Relaxed structures from a DFT study of these cases:
- an O vacancy with added N near the interface of amorphous Al2O3 on amorphous InGaZnO4
- an O vacancy near the interface of amorphous Al2O3 on amorphous InGaZnO4

They can include metastable forms and reference structures, such as a clean host or a free molecule. Learned potentials proposed many of the starting structures, and made any amorphous part.

A periodic cell (Al52Ga20In20NO157Zn20, charge +4, net moment 1 μB), relaxed in r2SCAN:
270
Lattice="11 0 0 0 11 0 0 0 25.6374" pbc="T T T"
O 0.373 10.006 0.158
O 7.613 9.59 0.293
Ga 8.345 3.975 0.439
In 2.645 4.065 0.549
O 5.761 7.293 0.585
Zn 7.065 0.391 0.731
Zn 3.69 0.646 0.673
In 3.69 7.656 0.985
Ga 5.744 5.429 1.119
O 1.557 7.825 1.094
In 9.48 9.2 1.061
O 5.935 3.35 1.2
O 9.022 5.504 1.227
O 3.9 5.524 1.33
In 0.051 6.273 1.298
O 9.153 2.784 1.615
O 3.413 9.92 1.554
O 3.212 2.292 1.655
Zn 0.048 3.009 1.681
O 0.501 1.074 1.761
Zn 1.534 9.733 1.819
O 1.022 4.568 2.197
O 5.849 0.401 2.337
O 8.834 10.756 2.423
Ga 5.79 2.228 2.584
O 9.703 7.714 2.592
O 6.424 5.681 2.893
Ga 10.413 0.409 3.077
Zn 8.501 5.991 3.066
O 4.346 7.813 3.052
Ga 2.89 2.122 3.441
Zn 8.86 2.988 3.511
O 0.455 9.841 3.48
In 4.309 9.976 3.469
O 1.028 6.803 3.688
O 7.17 2.196 3.826
O 4.622 2.812 3.919
Zn 4.999 4.822 3.987
Ga 1.372 4.962 4.008
Ga 10.771 8.131 4.042
In 7.4 0.021 4.108
O 2.984 0.472 4.193
Zn 2.879 7.226 4.158
O 1.654 3.091 4.335
O 9.411 4.623 4.304
In 6.059 7.44 4.293
O 10.106 1.553 4.477
O 6.041 9.506 4.487
O 3.219 5.308 4.611
O 7.966 6.974 4.991
Zn 1.644 10.334 5.022
O 2.941 8.912 5.09
O 8.766 10.093 5.439
Ga 5.785 2.533 5.487
O 6.195 4.353 5.539
Zn 0.126 3.007 5.593
O 0.866 4.958 5.925
O 10.69 8.23 5.859
O 6.681 1.022 5.966
In 8.289 5.052 5.977
O 5.113 6.929 6.13
In 9.733 0.598 6.441
In 2.813 4.14 6.417
O 4.206 2.457 6.605
In 8.645 8.308 6.61
O 0.77 10.817 6.687
Zn 0.268 6.56 6.757
In 3.836 8.345 6.883
Zn 2.787 1.011 7.007
O 9.736 2.674 7.016
O 1.529 2.544 7.087
Zn 5.674 5.462 7.325
O 4.163 10.495 7.259
O 9.377 6.373 7.402
O 1.738 7.693 7.593
In 6.349 10.899 7.644
Ga 0.731 9.277 7.735
O 7.423 4.447 7.802
O 7.041 8.919 7.856
O 8.447 0.458 8.148
O 4.028 4.592 8.13
In 8.078 2.576 8.507
Ga 4.437 2.731 8.537
O 10.085 9.092 8.637
O 6.077 1.872 8.682
In 0.207 3.024 8.651
Zn 8.493 5.56 9.018
O 4.16 8.389 8.98
O 3.272 1.258 9.119
Ga 3.809 10.298 9.126
O 1.899 9.841 9.183
O 5.939 6.166 9.25
O 9.461 3.864 9.609
Zn 2.251 7.772 9.575
In 6.235 8.195 9.642
O 10.841 1.258 9.721
O 1.663 3.795 9.894
O 5.542 10.455 9.933
Zn 1.54 0.516 10.024
In 9.32 10.914 10.003
Ga 4.594 5.278 10.108
Ga 9.952 7.917 10.117
O 8.297 7.063 10.261
O 4.549 3.403 10.389
O 0.509 7.018 10.378
Zn 6.108 1.383 10.628
O 8.058 1.536 10.618
O 3.146 6.39 10.695
Ga 2.858 2.864 11.041
In 1.266 5.309 11.326
O 9.753 9.342 11.358
In 9.319 2.92 11.569
O 3.154 9.21 11.584
O 2.176 1.276 11.676
Zn 7.449 6.14 11.914
O 5.725 8.524 11.932
O 5.342 5.892 11.962
Ga 4.15 7.43 11.973
Zn 4.793 10.325 11.971
O 5.17 1.17 12.304
O 10.836 4.139 12.288
O 2.681 4.101 12.393
O 7.988 4.37 12.387
O 10.167 1.182 12.726
Ga 0.994 1.154 13.048
Ga 1.97 8.936 12.965
Zn 4.285 4.665 13.104
Ga 9.666 8.701 13.11
O 8.146 7.604 13.182
O 0.411 7.937 13.412
O 3.119 7.549 13.532
Ga 6.599 8.496 13.65
Ga 5.9 1.796 13.836
O 1.557 10.522 13.84
O 7.721 2.094 13.988
Al 0.112 3.93 13.997
O 5.713 3.688 14.059
Al 7.856 3.91 14.071
O 6.359 10.223 14.139
O 0.972 2.425 14.352
O 1.143 5.272 14.4
O 9.492 9.761 14.573
In 9.308 0.877 14.687
O 9.526 3.881 14.824
Al 0.659 6.881 14.888
O 5.566 7.609 14.963
O 3.981 5.547 15.077
O 7.329 5.324 15.153
Al 3.676 7.416 15.255
Al 5.586 4.909 15.379
O 5.335 1.275 15.581
O 3.292 9.242 15.641
Al 1.901 10.326 15.588
O 10.125 7.146 15.709
Al 6.323 10.791 15.778
O 2.986 3.2 15.89
Al 2.33 4.889 15.876
O 2.026 6.879 16.018
Al 8.532 6.375 16.086
Al 1.281 2.294 16.158
Al 9.677 8.91 16.184
O 7.991 0.085 16.286
O 2.262 0.836 16.347
O 7.966 8.104 16.277
O 0.436 9.608 16.339
O 10.38 1.704 16.353
Al 4.446 2.521 16.561
O 0.593 3.975 16.552
Al 6.2 7.829 16.608
Al 9.776 3.454 16.671
O 5.584 3.909 16.844
O 5.667 9.618 17.035
O 8.013 2.809 17.103
O 4.169 7.433 17.148
O 8.901 5.056 17.237
Al 3.878 9.177 17.372
O 6.642 6.338 17.488
Al 7.185 4.331 17.557
Al 8.084 1.173 17.651
O 2.541 5.011 17.707
Al 2.635 6.721 17.983
O 2.571 10.139 18.015
Al 0.883 9.469 18.067
O 4.219 1.806 18.19
O 1.364 2.204 18.227
Al 2.64 0.934 18.309
O 10.031 8.931 18.313
O 6.579 0.685 18.432
Al 1.104 4.154 18.416
O 1.317 7.829 18.475
O 10.162 3.327 18.596
O 9.199 0.775 18.935
O 0.112 5.597 18.85
Al 5.96 10.057 18.906
Al 10.761 1.718 19.027
Al 7.245 6.6 19.148
Al 10.653 7.285 19.114
O 7.177 8.685 19.056
Al 9.451 4.909 19.197
O 4.538 8.984 19.172
O 7.341 4.663 19.336
O 8.942 6.692 19.279
O 0.392 10.76 19.267
Al 5.394 1.523 19.505
Al 9.659 10.205 19.636
O 3.353 6.562 19.692
N 7.981 9.19 20.037
O 2.869 0.668 20.151
O 1.816 4.111 20.242
O 5.963 6.476 20.349
Al 4.616 7.602 20.284
O 5.353 10.963 20.366
O 6.137 2.7 20.596
O 0.376 1.784 20.699
Al 1.276 0.157 20.792
Al 6.135 4.674 20.835
Al 2.872 5.372 20.862
O 10.883 7.494 20.885
O 9.738 4.703 20.954
O 2.054 9.476 20.979
Al 3.782 10.216 20.999
O 7.498 8.853 21.212
Al 1.272 3.018 21.515
O 4.349 4.553 21.529
O 9.709 10.485 21.464
Al 0.003 5.785 21.718
Al 1.314 8.099 21.744
O 4.288 8.528 21.736
O 1.806 6.352 21.93
Al 6.869 2.007 22.08
O 7.196 4.928 22.314
Al 8.197 10.054 22.335
O 2.677 2.504 22.547
O 8.492 2.548 22.455
Al 8.928 4.396 22.502
O 1.102 0.25 22.574
O 3.978 0.021 22.707
O 6.97 0.283 22.712
O 0.48 4.098 22.657
Al 4.127 3.467 22.96
O 9.808 6.061 23.051
O 5.68 2.617 23.188
Al 10.665 10.327 23.151
Al 2.555 0.874 23.302
O 0.617 8.725 23.281
O 5.033 6.485 23.508
Al 4.31 8.04 23.458
O 9.138 9.292 23.568
Al 6.593 5.857 23.736
Al 5.439 10.932 23.699
Al 9.372 7.526 23.912
Al 8.98 2.046 24.106
O 5.559 9.216 24.11
O 7.648 7.217 24.212
O 10.176 0.771 24.289
O 9.444 3.806 24.378
Al 0.248 4.128 24.394
O 2.934 8.209 24.565
O 4.096 3.588 24.717
O 2.265 0.657 24.972
Al 1.145 8.409 25.011
Al 5.79 2.792 25.065
O 6.753 4.717 25.124
O 5.312 0.913 25.177
O 7.592 2.062 25.192
Al 6.669 8.342 25.191
O 1.112 5.358 25.25
O 0.736 2.748 25.392
O 10.359 7.674 25.369
Al 0.601 0.892 25.572

A periodic cell (Al52Ga20In20NO157Zn20, charge +3), relaxed in r2SCAN:
270
Lattice="11 0 0 0 11 0 0 0 25.6374" pbc="T T T"
O 0.313 9.964 0.205
O 7.596 9.555 0.277
Ga 8.305 3.909 0.416
In 2.61 4.03 0.541
Zn 3.6 0.612 0.626
O 5.727 7.274 0.598
Zn 6.97 0.332 0.677
In 3.644 7.623 0.967
Ga 5.711 5.402 1.113
O 1.505 7.781 1.066
In 9.441 9.152 1.082
O 5.886 3.299 1.199
O 8.984 5.448 1.198
In 0.006 6.226 1.249
O 3.866 5.493 1.31
O 3.387 9.881 1.528
O 3.15 2.251 1.633
O 9.114 2.74 1.614
Zn 0.017 2.962 1.661
O 0.457 1.033 1.752
Zn 1.512 9.684 1.821
O 0.978 4.531 2.195
O 5.846 0.352 2.337
O 8.839 10.675 2.478
Ga 5.806 2.177 2.587
O 9.707 7.641 2.583
O 6.407 5.639 2.885
Zn 8.487 5.93 3.05
O 4.33 7.782 3.042
Ga 10.418 0.355 3.099
Ga 2.884 2.08 3.428
In 4.314 9.943 3.435
Zn 8.866 2.937 3.518
O 0.468 9.793 3.498
O 1.066 6.774 3.697
O 7.173 2.146 3.838
O 4.622 2.755 3.913
Zn 5.011 4.763 3.995
Ga 1.382 4.933 3.997
Ga 10.784 8.074 4.026
O 2.969 0.418 4.149
In 7.404 10.973 4.128
Zn 2.901 7.198 4.203
O 1.67 3.064 4.341
O 9.396 4.586 4.3
In 6.043 7.399 4.29
O 10.123 1.516 4.492
O 6.037 9.462 4.476
O 3.235 5.27 4.602
O 7.953 6.938 4.987
Zn 1.664 10.286 5.043
O 2.982 8.889 5.122
Ga 5.783 2.482 5.497
O 6.202 4.301 5.547
O 8.777 10.077 5.471
Zn 0.145 2.979 5.604
O 10.687 8.184 5.835
O 0.88 4.934 5.926
O 6.671 0.969 5.98
In 8.289 5.027 5.98
O 5.119 6.902 6.148
In 2.832 4.105 6.409
In 9.76 0.571 6.47
O 4.215 2.411 6.619
In 8.657 8.274 6.597
O 0.804 10.787 6.715
Zn 0.294 6.551 6.75
In 3.889 8.354 6.919
O 9.756 2.654 7.028
Zn 2.808 0.981 7.088
O 1.547 2.517 7.105
O 4.175 10.478 7.344
Zn 5.678 5.447 7.361
O 9.395 6.35 7.4
O 1.762 7.697 7.607
In 6.373 10.879 7.69
O 7.437 4.444 7.818
O 7.06 8.883 7.85
Ga 0.782 9.286 7.812
O 4.035 4.575 8.105
O 8.467 0.448 8.172
In 8.104 2.572 8.524
Ga 4.469 2.746 8.55
O 6.105 1.876 8.7
In 0.239 3.023 8.668
O 10.121 9.095 8.663
Zn 8.523 5.559 9.026
O 4.205 8.368 9.027
O 3.327 1.254 9.184
Ga 3.869 10.269 9.241
O 5.969 6.156 9.29
O 1.945 9.818 9.263
O 9.493 3.861 9.618
Zn 2.297 7.722 9.569
O 10.891 1.229 9.688
In 6.296 8.192 9.673
O 1.701 3.791 9.91
O 5.652 10.429 9.941
In 9.354 10.923 10.028
Zn 1.588 0.519 10.064
Ga 9.994 7.923 10.14
Ga 4.671 5.294 10.236
O 8.336 7.073 10.269
O 4.593 3.424 10.396
O 0.542 7.003 10.368
Zn 6.143 1.356 10.639
O 8.099 1.547 10.632
O 3.194 6.424 10.758
Ga 2.912 2.869 11.057
In 1.316 5.315 11.334
O 9.794 9.351 11.376
In 9.339 2.944 11.598
O 2.195 1.304 11.704
O 3.314 9.3 11.651
Zn 7.501 6.194 11.943
O 5.374 5.907 12.021
Ga 4.225 7.488 12.014
O 5.852 8.491 12.004
Zn 5.005 10.323 12.241
O 5.221 1.231 12.325
O 10.87 4.172 12.288
O 2.74 4.121 12.397
O 8.021 4.412 12.368
O 10.197 1.197 12.732
Ga 2.091 9.011 13.002
Ga 1.021 1.182 13.079
Ga 9.743 8.744 13.14
Zn 4.261 4.747 13.23
O 8.235 7.623 13.228
O 0.513 8.008 13.401
O 3.236 7.632 13.601
Ga 5.906 1.967 13.834
Ga 6.678 8.434 13.796
O 7.746 2.161 13.94
O 1.632 10.574 13.881
Al 0.162 3.989 13.998
O 5.766 3.821 14.106
Al 7.892 3.978 14.062
O 6.245 10.184 14.12
O 1.013 2.482 14.342
O 1.217 5.325 14.383
O 9.541 9.81 14.598
In 9.305 0.927 14.693
O 9.573 3.934 14.799
Al 0.756 6.94 14.865
O 7.417 5.41 15.093
O 4.031 5.623 15.135
O 5.669 7.628 15.179
Al 3.764 7.49 15.359
O 5.289 1.362 15.528
Al 5.679 5.098 15.457
Al 1.97 10.361 15.633
O 10.209 7.162 15.656
O 3.385 9.307 15.69
Al 6.227 10.857 15.738
O 2.991 3.276 15.868
Al 2.36 4.964 15.909
Al 8.612 6.403 16.042
O 2.081 6.935 16.037
Al 1.301 2.35 16.145
O 7.891 0.195 16.211
O 8.071 8.136 16.222
Al 9.774 8.897 16.185
O 10.416 1.755 16.316
O 0.505 9.606 16.333
O 2.285 0.895 16.355
Al 4.453 2.622 16.546
O 0.624 4.037 16.548
Al 9.807 3.511 16.653
O 5.621 3.963 16.84
Al 6.399 7.963 16.864
O 8.039 2.891 16.997
O 5.677 9.77 17.098
O 8.969 5.111 17.216
O 4.176 7.512 17.291
O 6.696 6.267 17.441
Al 7.233 4.394 17.546
Al 3.938 9.255 17.451
Al 8.002 1.273 17.584
O 2.573 5.061 17.739
O 2.564 10.171 18.012
Al 2.673 6.766 18.065
Al 0.891 9.465 18.073
O 4.134 1.947 18.18
O 1.337 2.242 18.207
O 10.025 8.881 18.228
Al 2.613 0.983 18.29
O 6.492 0.931 18.398
Al 1.142 4.168 18.427
O 1.313 7.834 18.515
O 10.131 3.326 18.564
O 7.101 8.317 18.697
O 9.147 0.781 18.802
O 0.142 5.574 18.894
Al 10.714 1.706 18.965
Al 5.997 10.287 19.007
Al 10.662 7.259 19.137
Al 9.467 4.885 19.224
Al 7.29 6.566 19.169
O 0.308 10.756 19.207
O 7.399 4.647 19.334
O 8.987 6.649 19.348
O 4.572 9.161 19.298
Al 5.314 1.716 19.478
N 7.563 9.408 19.547
Al 9.493 10.161 19.466
O 3.382 6.628 19.763
O 2.79 0.682 20.116
O 1.855 4.117 20.248
O 5.963 6.428 20.345
Al 4.704 7.66 20.305
O 5.29 0.212 20.404
O 0.324 1.792 20.644
O 6.098 2.806 20.609
Al 1.2 0.141 20.728
Al 6.123 4.677 20.856
Al 2.88 5.404 20.903
O 10.879 7.469 20.906
O 7.188 8.972 20.872
O 2.018 9.479 20.948
Al 3.759 10.236 20.933
O 9.748 4.643 20.977
O 9.553 10.406 21.29
Al 1.25 3.001 21.473
O 4.322 4.551 21.58
Al 10.991 5.762 21.739
Al 1.301 8.102 21.746
O 4.261 8.54 21.754
Al 6.788 1.939 22.033
O 1.791 6.356 21.968
Al 8.023 9.915 22.101
O 7.168 4.916 22.337
O 8.409 2.501 22.421
O 0.971 0.23 22.505
O 2.626 2.442 22.525
Al 8.885 4.352 22.496
O 6.915 0.223 22.679
O 0.498 4.075 22.652
O 3.901 10.98 22.694
Al 4.073 3.401 22.947
Al 10.509 10.284 23.017
O 9.774 6.015 23.057
O 5.618 2.536 23.178
Al 2.449 0.803 23.251
O 0.546 8.743 23.264
O 9.001 9.202 23.37
O 4.993 6.49 23.537
Al 4.258 8.04 23.458
Al 6.541 5.827 23.748
Al 5.38 10.911 23.663
Al 9.307 7.497 23.868
Al 8.899 1.969 24.057
O 5.504 9.204 24.13
O 7.601 7.171 24.23
O 10.079 0.674 24.252
O 9.398 3.733 24.337
Al 0.203 4.054 24.372
O 2.868 8.2 24.551
O 4.049 3.542 24.705
O 2.174 0.58 24.927
Al 1.078 8.417 24.992
Al 5.736 2.748 25.057
O 6.698 4.675 25.126
O 5.254 0.869 25.171
O 7.538 2.028 25.183
O 1.063 5.279 25.244
Al 6.627 8.316 25.181
O 10.296 7.664 25.33
O 0.657 2.669 25.368
Al 0.515 0.821 25.549

A periodic cell (Al52Ga20In20NO157Zn20, charge -1), relaxed in r2SCAN:
270
Lattice="11 0 0 0 11 0 0 0 25.6374" pbc="T T T"
Ga 8.362 3.737 0.237
O 7.597 9.467 0.243
O 0.3 9.911 0.273
In 2.631 3.94 0.411
O 5.728 7.213 0.613
Zn 6.875 0.184 0.704
Zn 3.515 0.532 0.67
Ga 5.733 5.314 1.044
O 8.991 5.326 1.075
In 10.973 6.137 1.145
In 3.618 7.519 1.054
O 1.436 7.704 1.125
In 9.429 9.081 1.068
O 5.836 3.227 1.177
O 3.874 5.384 1.259
O 3.067 2.219 1.614
O 9.1 2.678 1.601
Zn 0.011 2.906 1.613
O 3.357 9.814 1.605
O 0.402 0.979 1.742
Zn 1.483 9.622 1.857
O 0.926 4.486 2.19
O 5.838 0.278 2.406
O 8.809 10.579 2.503
Ga 5.833 2.119 2.574
O 9.655 7.532 2.553
O 6.411 5.569 2.849
Zn 8.466 5.788 2.917
Ga 10.38 0.31 3.094
O 4.324 7.697 3.081
Ga 2.849 2.038 3.412
Zn 8.869 2.885 3.489
O 0.411 9.728 3.507
In 4.294 9.885 3.491
O 1.072 6.736 3.728
O 7.179 2.095 3.838
O 4.605 2.684 3.876
Zn 5 4.695 3.946
Ga 1.347 4.886 3.963
Ga 10.739 7.982 3.987
O 2.913 0.37 4.133
In 7.391 10.918 4.154
O 9.341 4.558 4.266
Zn 2.896 7.13 4.263
In 6.046 7.322 4.302
O 1.658 3.015 4.372
O 10.117 1.471 4.502
O 3.219 5.194 4.548
O 6.034 9.385 4.492
O 7.924 6.91 5.049
Zn 1.619 10.205 5.027
O 2.974 8.846 5.125
Ga 5.711 2.424 5.498
O 6.162 4.234 5.527
O 8.765 10.07 5.524
Zn 0.112 2.963 5.648
O 10.652 8.125 5.79
O 0.848 4.908 5.887
O 6.583 0.898 5.954
In 8.262 4.995 5.969
O 5.052 6.827 6.132
In 2.789 4.031 6.352
In 9.774 0.557 6.513
O 4.133 2.317 6.58
In 8.669 8.242 6.63
Zn 0.284 6.525 6.737
O 0.833 10.748 6.724
In 3.873 8.296 6.94
O 9.706 2.643 7.032
Zn 2.718 0.93 7.101
O 1.477 2.525 7.169
O 4.132 10.399 7.316
Zn 5.626 5.394 7.381
O 9.407 6.289 7.406
O 1.742 7.676 7.605
In 6.339 10.824 7.68
O 7.407 4.44 7.802
O 7.024 8.814 7.824
Ga 0.798 9.282 7.877
O 3.972 4.503 8.014
O 8.418 0.422 8.163
In 8.06 2.561 8.519
Ga 4.383 2.716 8.549
O 10.097 9.033 8.596
O 6.05 1.884 8.652
In 0.226 3.046 8.792
Zn 8.528 5.51 9.037
O 3.299 1.171 9.117
O 4.175 8.327 9.054
Ga 3.851 10.222 9.222
O 5.895 6.106 9.279
O 1.928 9.758 9.338
O 10.927 1.099 9.5
Zn 2.236 7.599 9.576
O 9.421 3.804 9.65
In 6.28 8.142 9.672
O 5.669 10.398 9.822
O 1.676 3.882 10.005
In 9.328 10.947 10.022
Zn 1.617 0.51 10.111
Ga 9.966 7.897 10.114
O 8.297 7.064 10.227
O 4.514 3.413 10.378
Ga 4.671 5.279 10.359
O 0.465 6.914 10.355
Zn 6.075 1.278 10.565
O 8.03 1.522 10.596
O 3.18 6.409 10.764
Ga 2.859 2.989 11.195
O 9.735 9.361 11.285
In 1.187 5.317 11.584
O 2.154 1.381 11.699
In 9.168 2.852 11.74
O 3.367 9.365 11.824
O 5.414 5.925 12.028
Zn 7.503 6.283 11.976
Ga 4.203 7.508 11.978
O 5.879 8.481 11.963
O 5.194 1.218 12.25
O 10.936 3.679 12.251
O 8.08 4.532 12.388
Zn 4.988 10.322 12.39
O 2.833 4.236 12.519
O 10.099 1.052 12.744
Ga 0.92 1.247 13.051
Ga 9.78 8.936 13.088
O 8.279 7.753 13.21
Ga 2.28 9.132 13.33
O 0.534 8.285 13.389
Zn 4.332 4.888 13.453
O 3.246 7.361 13.511
O 0.578 5.62 13.609
Ga 5.907 2.02 13.708
O 7.765 2.176 13.761
Ga 6.669 8.435 13.786
O 1.51 10.745 13.941
O 5.85 3.824 14.017
Al 0.056 4.003 14.049
Al 7.722 4.061 14.053
O 6.216 10.189 14.078
O 1.006 2.528 14.31
Al 0.645 6.988 14.617
O 9.466 9.935 14.576
In 9.284 1.065 14.786
O 9.419 3.829 14.815
O 7.434 5.586 15.032
O 3.11 9.237 15.107
O 5.726 7.611 15.238
Al 3.633 7.512 15.337
O 5.295 1.45 15.403
O 4.116 5.702 15.35
O 10.194 7.24 15.565
O 1.958 6.783 15.725
Al 1.94 10.424 15.698
Al 6.152 10.921 15.693
O 3.061 3.416 15.835
Al 5.811 5.713 15.859
O 0.65 4.283 16.044
Al 8.645 6.482 16.017
Al 9.813 8.974 16.037
Al 1.394 2.529 16.066
Al 2.427 5.061 16.087
O 7.802 0.293 16.219
O 2.228 1.006 16.312
O 8.186 8.234 16.349
O 10.526 1.895 16.414
Al 4.574 2.772 16.441
O 0.431 9.658 16.395
Al 9.807 3.586 16.647
O 5.734 4.113 16.794
O 5.514 9.725 16.811
Al 6.533 8.23 16.971
O 8.062 2.799 17.195
O 8.915 5.153 17.172
O 3.929 7.649 17.303
O 6.631 6.408 17.399
Al 7.289 4.311 17.622
O 2.696 10.141 17.672
Al 7.857 1.15 17.773
O 2.489 5.221 17.858
Al 4.164 9.296 17.862
O 4.231 1.969 17.958
O 1.507 2.597 18.049
Al 0.923 9.577 18.122
Al 2.588 1.049 18.151
Al 2.722 6.871 18.379
O 10.293 3.518 18.49
O 6.395 0.554 18.597
Al 10.871 1.799 18.642
O 1.347 7.937 18.578
O 9.333 0.829 18.679
Al 1.153 4.305 18.673
O 6.824 8.527 18.744
O 10.151 9.121 18.659
O 0.874 0.228 18.809
O 0.113 5.733 18.962
Al 7.217 6.792 19.172
O 7.499 4.693 19.335
Al 9.457 5.018 19.282
Al 10.675 7.446 19.331
O 8.943 6.803 19.385
Al 5.052 1.483 19.484
O 4.558 9.285 19.623
Al 9.376 10.391 19.736
Al 6.401 9.988 19.837
O 3.276 0.846 19.887
O 3.487 6.695 19.97
O 0.431 1.915 20.445
O 6.078 2.696 20.425
O 1.922 4.208 20.353
O 5.972 6.333 20.354
Al 0.978 0.19 20.701
Al 4.89 7.734 20.749
N 7.883 10.684 20.689
Al 6.207 4.54 20.782
O 2.044 9.726 20.831
O 5.432 0.278 20.902
O 9.765 4.656 21.009
O 0.13 7.445 21.042
Al 3.734 10.406 20.971
Al 3.009 5.419 21.093
O 10.48 10.319 21.069
O 6.297 8.724 21.431
Al 6.899 1.334 21.513
Al 1.318 2.967 21.483
O 4.446 4.463 21.623
Al 0.096 5.75 21.85
Al 1.682 8.148 21.776
O 3.657 8.306 21.975
Al 7.649 9.619 22.143
O 1.891 6.269 22.163
O 8.317 2.264 22.276
O 7.198 4.787 22.32
Al 8.86 4.056 22.433
O 0.975 0.469 22.525
O 2.716 2.39 22.471
O 0.514 3.974 22.648
Al 4.25 3.171 22.834
O 3.82 10.878 22.8
Al 10.625 10.205 22.853
O 9.111 9.035 22.983
O 5.616 2.055 23.097
O 9.901 5.965 23.143
O 7.156 0.067 23.195
Al 2.442 0.816 23.31
O 0.81 8.855 23.287
O 5.083 6.545 23.538
Al 4.205 8.032 23.613
Al 5.375 0.049 23.685
Al 6.595 5.768 23.687
Al 8.473 1.351 23.81
Al 9.325 7.449 23.783
O 9.97 0.444 24.201
O 9.319 3.643 24.209
O 7.618 7.158 24.19
O 5.424 9.241 24.203
Al 0.088 3.956 24.322
O 4.139 3.436 24.598
O 2.884 8.102 24.76
O 2.115 0.536 24.974
Al 5.744 2.615 25.042
Al 1.086 8.41 25.02
O 6.694 4.61 25.084
Al 6.574 8.255 25.14
O 7.51 1.941 25.199
O 1.045 5.135 25.215
O 5.196 0.812 25.315
O 0.562 2.576 25.327
O 10.299 7.675 25.26
Al 0.404 0.745 25.497
